Relaxed structures: Fm-3m AgCl(100) on Fm-3m K2Pt(110)

8 cells of AgCl(100) on 3 of K2Pt(110), with [011] along [001]; the film is strained by +2.2% and −3.7% in the plane and +0.9% along its normal. The learned potential PET-MAD placed the film on the substrate, for up to three pairs of terminations. DFT then relaxed up to 6 Å on each side of the interface, with the rest of the substrate held and the rest of the film rigid, and the same atoms of each slab alone.

The interface (64 Ag, 64 Cl, 54 K and 27 Pt atoms), relaxed in r2SCAN+rVV10:
209
Lattice="0 7.4952 0 -15.8998 0 0 0 0 57.6" pbc="T T F"
K -13.248 1.771 7.076
K -7.948 1.771 7.076
K -2.648 1.771 7.076
K -13.249 5.721 7.08
K -7.949 5.721 7.08
K -2.649 5.721 7.08
Pt -10.606 7.491 7.234
Pt -5.306 7.491 7.234
Pt -0.006 7.491 7.234
Pt -13.255 3.746 9.656
Pt -7.955 3.746 9.656
Pt -2.655 3.746 9.656
K -10.602 1.88 9.755
K -5.302 1.88 9.755
K -0.002 1.88 9.755
K -10.599 5.613 9.76
K -5.3 5.613 9.76
K 0 5.613 9.76
Pt -10.6 0 12.367
Pt -5.3 0 12.367
Pt 0 0 12.367
K -13.25 1.874 12.367
K -7.95 1.874 12.367
K -2.65 1.874 12.367
K -13.25 5.621 12.367
K -7.95 5.621 12.367
K -2.65 5.621 12.367
K -10.6 1.874 15.017
K -5.3 1.874 15.017
K 0 1.874 15.017
Pt -13.25 3.748 15.017
Pt -7.95 3.748 15.017
Pt -2.65 3.748 15.017
K -10.6 5.621 15.017
K -5.3 5.621 15.017
K 0 5.621 15.017
Pt -10.6 0 17.667
Pt -5.3 0 17.667
Pt 0 0 17.667
K -13.25 1.874 17.667
K -7.95 1.874 17.667
K -2.65 1.874 17.667
K -13.25 5.621 17.667
K -7.95 5.621 17.667
K -2.65 5.621 17.667
K -10.6 1.874 20.317
K -5.3 1.874 20.317
K 0 1.874 20.317
Pt -13.25 3.748 20.317
Pt -7.95 3.748 20.317
Pt -2.65 3.748 20.317
K -10.6 5.621 20.317
K -5.3 5.621 20.317
K 0 5.621 20.317
Pt -10.6 0 22.967
Pt -5.3 0 22.967
Pt 0 0 22.967
K -13.25 1.874 22.967
K -7.95 1.874 22.967
K -2.65 1.874 22.967
K -13.25 5.621 22.967
K -7.95 5.621 22.967
K -2.65 5.621 22.967
K -5.324 1.979 25.41
K -5.384 5.513 25.401
Pt -8.026 3.75 25.607
Pt -2.641 3.686 25.557
K -15.897 5.51 25.613
K -10.599 5.626 25.613
K -0.016 1.823 25.683
K -10.623 1.882 25.692
Pt -13.259 3.703 25.726
Pt -5.354 0.094 27.662
K -2.975 5.662 27.94
Pt -10.554 0.084 28.292
K -7.773 1.942 28.348
K -13.122 5.633 28.301
K -7.924 5.666 28.258
Pt -0.184 7.367 28.293
K -2.858 2.06 28.471
K -13.422 1.841 28.675
Cl -5.026 4.097 30.078
Ag -5.56 6.687 30.13
Cl -1.323 4.612 30.205
Ag -10.371 1.571 30.56
Cl -8.913 3.855 30.647
Ag -10.39 6.115 30.565
Ag -14.927 6.976 30.65
Ag -1.744 7.166 30.571
Cl -12.486 3.892 30.736
Cl -7.803 0.281 31.041
Cl -3.876 0.824 31.238
Cl -12.608 0.091 31.277
Cl -0.252 1.829 31.37
Ag -14.9 4.192 31.418
Ag -6.606 2.754 31.541
Ag -2.893 3.32 31.711
Ag -0.51 0.221 33.491
Ag -12.344 3.868 33.548
Cl -10.306 1.952 33.627
Ag -8.49 3.824 33.595
Cl -10.479 5.691 33.642
Cl -2.474 5.707 33.645
Ag -8.474 0.015 33.662
Cl -6.532 5.584 33.681
Cl -14.652 5.779 33.666
Ag -4.502 7.421 33.742
Ag -0.501 3.743 33.812
Ag -12.425 0.077 33.892
Cl -6.355 1.858 33.916
Ag -4.55 3.92 33.883
Cl -2.537 2.032 33.997
Cl -14.199 2.12 33.974
Cl -12.408 0.118 36.56
Cl -8.433 0.118 36.56
Cl -4.458 0.118 36.56
Cl -0.483 0.118 36.56
Ag -14.395 1.992 36.56
Ag -10.42 1.992 36.56
Ag -6.445 1.992 36.56
Ag -2.47 1.992 36.56
Cl -12.408 3.866 36.56
Cl -8.433 3.866 36.56
Cl -4.458 3.866 36.56
Cl -0.483 3.866 36.56
Ag -14.395 5.74 36.56
Ag -10.42 5.74 36.56
Ag -6.445 5.74 36.56
Ag -2.47 5.74 36.56
Ag -12.408 0.118 39.336
Ag -8.433 0.118 39.336
Ag -4.458 0.118 39.336
Ag -0.483 0.118 39.336
Cl -14.395 1.992 39.336
Cl -10.42 1.992 39.336
Cl -6.445 1.992 39.336
Cl -2.47 1.992 39.336
Ag -12.408 3.866 39.336
Ag -8.433 3.866 39.336
Ag -4.458 3.866 39.336
Ag -0.483 3.866 39.336
Cl -14.395 5.74 39.336
Cl -10.42 5.74 39.336
Cl -6.445 5.74 39.336
Cl -2.47 5.74 39.336
Cl -12.408 0.118 42.111
Cl -8.433 0.118 42.111
Cl -4.458 0.118 42.111
Cl -0.483 0.118 42.111
Ag -14.395 1.992 42.111
Ag -10.42 1.992 42.111
Ag -6.445 1.992 42.111
Ag -2.47 1.992 42.111
Cl -12.408 3.866 42.111
Cl -8.433 3.866 42.111
Cl -4.458 3.866 42.111
Cl -0.483 3.866 42.111
Ag -14.395 5.74 42.111
Ag -10.42 5.74 42.111
Ag -6.445 5.74 42.111
Ag -2.47 5.74 42.111
Ag -12.408 0.118 44.887
Ag -8.433 0.118 44.887
Ag -4.458 0.118 44.887
Ag -0.483 0.118 44.887
Cl -14.395 1.992 44.887
Cl -10.42 1.992 44.887
Cl -6.445 1.992 44.887
Cl -2.47 1.992 44.887
Ag -12.408 3.866 44.887
Ag -8.433 3.866 44.887
Ag -4.458 3.866 44.887
Ag -0.483 3.866 44.887
Cl -14.395 5.74 44.887
Cl -10.42 5.74 44.887
Cl -6.445 5.74 44.887
Cl -2.47 5.74 44.887
Cl -12.387 0.135 47.623
Cl -8.412 0.135 47.623
Cl -4.437 0.135 47.623
Cl -0.462 0.135 47.623
Cl -12.387 3.883 47.623
Cl -8.412 3.883 47.623
Cl -4.437 3.883 47.623
Cl -0.462 3.883 47.623
Ag -14.375 2.004 47.759
Ag -10.4 2.004 47.759
Ag -6.426 2.004 47.759
Ag -2.45 2.004 47.759
Ag -14.375 5.752 47.759
Ag -10.4 5.752 47.759
Ag -6.426 5.752 47.759
Ag -2.45 5.752 47.759
Ag -12.402 0.131 50.333
Ag -8.428 0.131 50.333
Ag -4.453 0.131 50.333
Ag -0.478 0.131 50.333
Ag -12.402 3.878 50.333
Ag -8.428 3.878 50.333
Ag -4.453 3.878 50.333
Ag -0.478 3.878 50.333
Cl -14.389 2.01 50.553
Cl -10.414 2.01 50.553
Cl -6.439 2.01 50.553
Cl -2.464 2.01 50.553
Cl -14.389 5.758 50.553
Cl -10.414 5.758 50.553
Cl -6.439 5.758 50.553
Cl -2.464 5.758 50.553

The strained slab of Fm-3m AgCl(100) alone (64 Ag and 64 Cl atoms), relaxed in r2SCAN+rVV10:
128
Lattice="0 7.4952 0 -15.8998 0 0 0 0 33.6" pbc="T T F"
Cl -15.34 0.098 6.935
Cl -11.367 0.086 6.931
Cl -7.389 0.086 6.929
Cl -3.414 0.098 6.931
Cl -11.976 3.84 7.074
Cl -8.005 3.83 7.079
Cl -4.028 3.838 7.074
Cl -0.052 3.848 7.076
Ag -9.618 1.907 7.349
Ag -5.642 1.913 7.349
Ag -13.582 1.911 7.354
Ag -1.659 1.919 7.358
Ag -13.575 5.778 7.37
Ag -9.594 5.776 7.363
Ag -5.613 5.784 7.37
Ag -1.65 5.785 7.358
Ag -8.456 0.1 9.65
Ag -12.43 0.095 9.664
Ag -4.48 0.094 9.665
Ag -0.506 0.105 9.657
Ag -12.416 3.849 9.873
Ag -8.442 3.838 9.877
Ag -4.468 3.849 9.873
Ag -0.493 3.842 9.874
Cl -10.434 1.945 9.967
Cl -6.453 1.945 9.966
Cl -2.486 1.95 9.969
Cl -14.403 1.953 9.968
Cl -14.418 5.743 9.97
Cl -10.436 5.738 9.967
Cl -6.469 5.738 9.967
Cl -2.486 5.74 9.966
Cl -12.427 0.088 12.687
Cl -8.453 0.088 12.687
Cl -4.478 0.088 12.687
Cl -0.503 0.088 12.687
Ag -14.415 1.962 12.687
Ag -10.44 1.962 12.687
Ag -6.465 1.962 12.687
Ag -2.49 1.962 12.687
Cl -12.427 3.836 12.687
Cl -8.453 3.836 12.687
Cl -4.478 3.836 12.687
Cl -0.503 3.836 12.687
Ag -14.415 5.71 12.687
Ag -10.44 5.71 12.687
Ag -6.465 5.71 12.687
Ag -2.49 5.71 12.687
Ag -12.427 0.088 15.463
Ag -8.453 0.088 15.463
Ag -4.478 0.088 15.463
Ag -0.503 0.088 15.463
Cl -14.415 1.962 15.463
Cl -10.44 1.962 15.463
Cl -6.465 1.962 15.463
Cl -2.49 1.962 15.463
Ag -12.427 3.836 15.463
Ag -8.453 3.836 15.463
Ag -4.478 3.836 15.463
Ag -0.503 3.836 15.463
Cl -14.415 5.71 15.463
Cl -10.44 5.71 15.463
Cl -6.465 5.71 15.463
Cl -2.49 5.71 15.463
Cl -12.427 0.088 18.238
Cl -8.453 0.088 18.238
Cl -4.478 0.088 18.238
Cl -0.503 0.088 18.238
Ag -14.415 1.962 18.238
Ag -10.44 1.962 18.238
Ag -6.465 1.962 18.238
Ag -2.49 1.962 18.238
Cl -12.427 3.836 18.238
Cl -8.453 3.836 18.238
Cl -4.478 3.836 18.238
Cl -0.503 3.836 18.238
Ag -14.415 5.71 18.238
Ag -10.44 5.71 18.238
Ag -6.465 5.71 18.238
Ag -2.49 5.71 18.238
Ag -12.427 0.088 21.014
Ag -8.453 0.088 21.014
Ag -4.478 0.088 21.014
Ag -0.503 0.088 21.014
Cl -14.415 1.962 21.014
Cl -10.44 1.962 21.014
Cl -6.465 1.962 21.014
Cl -2.49 1.962 21.014
Ag -12.427 3.836 21.014
Ag -8.453 3.836 21.014
Ag -4.478 3.836 21.014
Ag -0.503 3.836 21.014
Cl -14.415 5.71 21.014
Cl -10.44 5.71 21.014
Cl -6.465 5.71 21.014
Cl -2.49 5.71 21.014
Cl -12.407 0.105 23.75
Cl -8.432 0.105 23.75
Cl -4.457 0.105 23.75
Cl -0.482 0.105 23.75
Cl -12.407 3.852 23.75
Cl -8.432 3.852 23.75
Cl -4.457 3.852 23.75
Cl -0.482 3.852 23.75
Ag -14.395 1.974 23.886
Ag -10.42 1.974 23.886
Ag -6.445 1.974 23.886
Ag -2.47 1.974 23.886
Ag -14.395 5.721 23.886
Ag -10.42 5.721 23.886
Ag -6.445 5.721 23.886
Ag -2.47 5.721 23.886
Ag -12.422 0.101 26.459
Ag -8.447 0.101 26.459
Ag -4.472 0.101 26.459
Ag -0.497 0.101 26.459
Ag -12.422 3.848 26.459
Ag -8.447 3.848 26.459
Ag -4.472 3.848 26.459
Ag -0.497 3.848 26.459
Cl -14.409 1.98 26.68
Cl -10.434 1.98 26.68
Cl -6.459 1.98 26.68
Cl -2.484 1.98 26.68
Cl -14.409 5.727 26.68
Cl -10.434 5.727 26.68
Cl -6.459 5.727 26.68
Cl -2.484 5.727 26.68
